Relaxed structures: Fm-3m NiSi2(110) on Im-3m W(110)

2 cells of NiSi2(110) on 6 of W(110), with [001] along [1-1-1]; the film is strained by +1.8% and +1.8% in the plane and −1.0% along its normal. The learned potential PET-MAD placed the film on the substrate, for up to three pairs of terminations. DFT then relaxed up to 6 Å on each side of the interface, with the rest of the substrate held and the rest of the film rigid, and the same atoms of each slab alone.

The interface (14 Ni, 28 Si and 36 W atoms), relaxed in r2SCAN+rVV10:
78
Lattice="-5.4713 0 0 0 -7.7376 0 0 0 38.4" pbc="T T F"
W -4.559 -6.445 6.95
W -1.823 -6.445 6.95
W -5.47 -3.866 6.95
W -2.735 -3.866 6.95
W -3.647 -1.287 6.95
W -0.911 -1.287 6.95
W -5.47 -7.736 9.102
W -2.734 -7.736 9.102
W -3.646 -5.157 9.102
W -0.911 -5.157 9.102
W -4.558 -2.578 9.102
W -1.823 -2.578 9.102
W -4.559 -6.448 11.329
W -1.824 -6.448 11.329
W -2.736 -3.869 11.329
W 0 -3.869 11.329
W -3.647 -1.29 11.329
W -0.912 -1.29 11.329
W -3.652 -5.159 13.57
W -0.916 -5.159 13.559
W -4.56 -2.58 13.554
W -1.825 -2.579 13.562
W -5.469 0 13.57
W -2.734 0 13.559
W -4.561 -6.449 15.789
W -1.824 -6.449 15.802
W -2.744 -3.869 15.803
W -0.014 -3.866 15.793
W -3.638 -1.293 15.793
W -0.909 -1.291 15.802
W -2.79 -7.733 17.958
W -0.863 -5.166 17.962
W -3.619 -5.135 18.043
W -4.568 -2.581 17.992
W -0.033 -0.023 18.047
W -1.833 -2.58 18.092
Si -3.226 -6.52 20.182
Si -0.498 -6.423 20.192
Si -3.302 -2.612 20.198
Si -0.379 -2.595 20.196
Ni -1.924 -4.511 20.27
Ni -1.767 -0.69 20.27
Ni -4.584 -6.472 22.096
Si -3.236 -4.526 22.102
Si -0.492 -4.529 22.06
Ni -4.583 -2.605 22.148
Si -3.203 -0.678 22.059
Si -0.46 -0.682 22.103
Si -3.203 -6.469 23.956
Si -0.494 -6.48 23.956
Ni -1.832 -4.542 23.993
Si -3.191 -2.614 23.975
Si -0.505 -2.598 23.974
Ni -1.865 -0.671 23.993
Ni -4.583 -6.476 25.846
Si -3.235 -4.541 25.847
Si -0.462 -4.541 25.846
Ni -4.583 -2.608 25.846
Si -3.235 -0.672 25.847
Si -0.462 -0.673 25.846
Si -3.179 -6.474 27.704
Si -0.519 -6.473 27.703
Ni -1.848 -4.54 27.715
Si -3.179 -2.605 27.704
Si -0.519 -2.604 27.703
Ni -1.848 -0.671 27.715
Ni -4.586 -6.471 29.477
Ni -4.586 -2.603 29.477
Si -3.25 -4.536 29.633
Si -0.451 -4.535 29.633
Si -3.25 -0.667 29.633
Si -0.451 -0.666 29.633
Ni -1.853 -4.524 31.386
Ni -1.853 -0.655 31.386
Si -3.29 -6.461 31.503
Si -0.418 -6.461 31.499
Si -3.29 -2.592 31.503
Si -0.418 -2.592 31.499

The strained slab of Fm-3m NiSi2(110) alone (14 Ni and 28 Si atoms), relaxed in r2SCAN+rVV10:
42
Lattice="-5.4713 0 0 0 -7.7376 0 0 0 25.6" pbc="T T F"
Si -3.289 -6.472 7.152
Si -0.43 -6.472 7.153
Ni -1.86 -4.536 7.247
Si -3.289 -2.604 7.152
Si -0.43 -2.603 7.153
Ni -1.86 -0.668 7.247
Si -3.258 -4.541 9.002
Si -0.459 -4.541 9.002
Si -3.259 -0.672 9.003
Si -0.46 -0.672 9.002
Ni -4.594 -6.475 9.161
Ni -4.595 -2.607 9.161
Si -3.195 -6.478 10.936
Si -0.522 -6.478 10.936
Ni -1.858 -4.544 10.921
Si -3.195 -2.61 10.936
Si -0.522 -2.609 10.936
Ni -1.858 -0.675 10.921
Ni -4.593 -6.481 12.802
Si -3.244 -4.546 12.803
Si -0.472 -4.547 12.802
Ni -4.593 -2.613 12.802
Si -3.244 -0.678 12.803
Si -0.472 -0.678 12.802
Si -3.188 -6.479 14.659
Si -0.528 -6.478 14.659
Ni -1.858 -4.545 14.671
Si -3.188 -2.61 14.659
Si -0.528 -2.609 14.659
Ni -1.858 -0.676 14.671
Ni -4.595 -6.476 16.433
Ni -4.595 -2.608 16.433
Si -3.26 -4.541 16.588
Si -0.46 -4.54 16.588
Si -3.26 -0.672 16.588
Si -0.46 -0.671 16.588
Ni -1.862 -4.529 18.341
Ni -1.862 -0.661 18.341
Si -3.299 -6.466 18.459
Si -0.427 -6.466 18.455
Si -3.299 -2.597 18.459
Si -0.427 -2.597 18.455
